Relaxed structures: Im-3m Li(110) on Pm-3m YbPd(110)

6 cells of Li(110) on 3 of YbPd(110), with [1-11] along [1-11]; the film is strained by −2.4% and −2.4% in the plane and +1.6% along its normal. The learned potential PET-MAD placed the film on the substrate, for up to three pairs of terminations. DFT then relaxed up to 6 Å on each side of the interface, with the rest of the substrate held and the rest of the film rigid, and the same atoms of each slab alone.

The interface (Li30Pd15Yb15), relaxed in r2SCAN+rVV10:
60
Lattice="3.3899 4.794 0 -6.7797 4.794 0 0 0 35.84" pbc="T T F"
Yb -0.002 0.001 6.698
Yb -3.392 4.795 6.698
Yb -0.002 4.795 6.698
Pd -1.698 2.396 7.141
Pd 1.692 2.396 7.141
Pd -1.698 7.19 7.141
Pd -5.086 4.796 9.228
Pd -1.696 4.796 9.228
Pd 1.693 4.796 9.228
Yb -3.39 2.399 9.436
Yb 0 2.399 9.436
Yb -3.39 7.193 9.436
Yb 0 0 11.898
Pd -1.695 2.397 11.898
Pd 1.695 2.397 11.898
Yb -3.39 4.794 11.898
Yb 0 4.794 11.898
Pd -1.695 7.191 11.898
Yb -0.015 2.376 14.35
Pd -1.68 4.779 14.341
Pd -5.061 4.827 14.36
Pd 1.677 4.78 14.359
Yb -3.359 7.204 14.375
Yb -0.023 7.203 14.422
Pd -1.637 2.36 16.812
Pd 1.616 2.375 16.765
Yb 0.017 4.797 16.815
Yb -3.326 4.879 16.802
Yb -3.361 9.499 16.801
Pd -1.538 7.241 17.184
Li 0.08 2.39 19.016
Li -2.762 2.802 19.128
Li -3.84 7.016 19.062
Li -5.188 4.157 19.501
Li -1.427 5.705 19.517
Li 1.71 4.887 19.575
Li -0.596 3.935 21.725
Li 0.469 0.855 21.787
Li -3.383 4.883 21.772
Li 0.988 6.422 21.915
Li -1.732 7.301 21.937
Li -4.526 7.975 21.858
Li -0.082 2.426 24.288
Li -2.907 3.225 24.288
Li 1.613 4.823 24.288
Li -1.212 5.622 24.288
Li -4.036 6.421 24.288
Li -2.342 8.818 24.288
Li 0.484 0.832 26.729
Li 2.179 3.229 26.729
Li -0.646 4.028 26.729
Li -3.471 4.827 26.729
Li 1.049 6.425 26.729
Li -1.776 7.223 26.729
Li -0.082 2.43 29.115
Li -2.907 3.229 29.115
Li 1.613 4.827 29.115
Li -1.212 5.626 29.115
Li -4.037 6.425 29.115
Li -2.342 8.822 29.115

The strained slab of Im-3m Li(110) alone (Li30), relaxed in r2SCAN+rVV10:
30
Lattice="3.3899 4.794 0 -6.7797 4.794 0 0 0 23.04" pbc="T T F"
Li -0.1 2.425 6.696
Li -2.925 3.224 6.696
Li 1.595 4.822 6.696
Li -1.23 5.621 6.696
Li -4.055 6.42 6.696
Li -2.36 8.817 6.696
Li 0.467 0.827 9.081
Li 2.162 3.223 9.081
Li -0.663 4.022 9.081
Li -3.487 4.821 9.081
Li 1.032 6.419 9.081
Li -1.793 7.218 9.081
Li -0.098 2.42 11.517
Li -2.923 3.219 11.517
Li 1.596 4.817 11.517
Li -1.229 5.616 11.517
Li -4.053 6.415 11.517
Li -2.358 8.812 11.517
Li 0.467 0.825 13.958
Li 2.162 3.222 13.958
Li -0.663 4.021 13.958
Li -3.488 4.82 13.958
Li 1.032 6.418 13.958
Li -1.793 7.217 13.958
Li -0.099 2.424 16.344
Li -2.924 3.223 16.344
Li 1.596 4.821 16.344
Li -1.229 5.62 16.344
Li -4.054 6.419 16.344
Li -2.359 8.816 16.344
